Computed properties of Cr2AlGaS6 (Cm)

This crystal was derived from CrAlSe3 (Cmc21; itself a constructed crystal) by replacing Se by S, then replacing 50% of the Al by Ga in an ordered pattern.

Method
The DFT code relaxed the cell in r2SCAN+rVV10, with the DFT code's soft PAW datasets, plane waves to 500 eV, Gaussian smearing of 0.02 eV. That geometry also served for the hybrid HSE06. A copy was also relaxed with rVV10.

Computing times, on virtual CPUs of a shared AMD EPYC server
Method | k-points | One run
r2SCAN+rVV10 | 7×5×7 | 2.8 min on 2 CPUs
rVV10 | 7×5×7 | 3.6 min on 1 CPU
r2SCAN+rVV10 (second run) | 7×5×7 | 86 s on 2 CPUs
HSE06 | 4×3×4 | 2.2 min on 2 CPUs
DD-r2SCANH | 4×3×4 | 2.7 min on 2 CPUs
PBEsol+DMFT (w2dynamics) | 10×6×10 | not given
One run is the wall time to compute the 10-atom cell from scratch, at fixed geometry with those k-points, plus any analysis of its bands, orbitals and charges, which differs between methods. One run of DD-r2SCANH leaves out the run for its permittivity. DMFT's k-points and times are for primitive cells, which can have fewer atoms, and one run covers its bands and all the iterations of its loop.

The formation energy's elemental references include the S8 molecule. Bulk Cr2AlGaS6 was computed with parallel spins. At its relaxed geometry under rVV10, the lower of two antiparallel starts ends within 15 meV per magnetic atom, so the true order is left open.

Properties
Property | r2SCAN+rVV10 | HSE06 | rVV10
Band gap (eV) | 1.43 | 2.04 | 1.07
Formation energy (eV/atom) | −1.116 | n/a | −0.916
Spin moment per atom (μB) | 0.60 | 0.60 | 0.60
Volume per atom (Å³) | 19.30 | n/a | 19.71
Bulk modulus (GPa) | n/a | n/a | 47
Harmonic-mean electron mass (m_e) | 1.014 | n/a | n/a

In r2SCAN+rVV10 the conduction edge is mainly Cr d. Dynamical mean-field theory (PBEsol+DMFT in w2dynamics; U = 4.5 eV and J = 0.7 eV on Cr d; a static U of 3 eV on S p) describes the paramagnet at 600 K. Such results depend on U and J, and a gap is typically 0.6 eV off. The paramagnet is an insulator, whose states are 54% Cr d just below the gap and 58% just above. It has a gap of about 1.4 eV and unscreened d moments of up to 3.1 μB.

Stability
At 0 K, r2SCAN+rVV10 finds no imaginary vibration at the zone centre.

Structure
The crystal is monoclinic (Cm). Its primitive cell in POSCAR format:
Cr2AlGaS6
1.0
3.5968 0 0
0 0.0291 5.8449
1.7984 -9.1798 -0.049
Ga Al Cr S
1 1 2 6
Direct
0.1177 0.5104 0.7647
0.8818 0.9943 0.2364
0.3285 0.5639 0.343
0.6723 0.072 0.6555
0.1099 0.8888 0.7803
0.8892 0.3713 0.2215
0.226 0.3022 0.5479
0.7746 0.7991 0.4509
0.4327 0.8267 0.1346
0.5673 0.3349 0.8653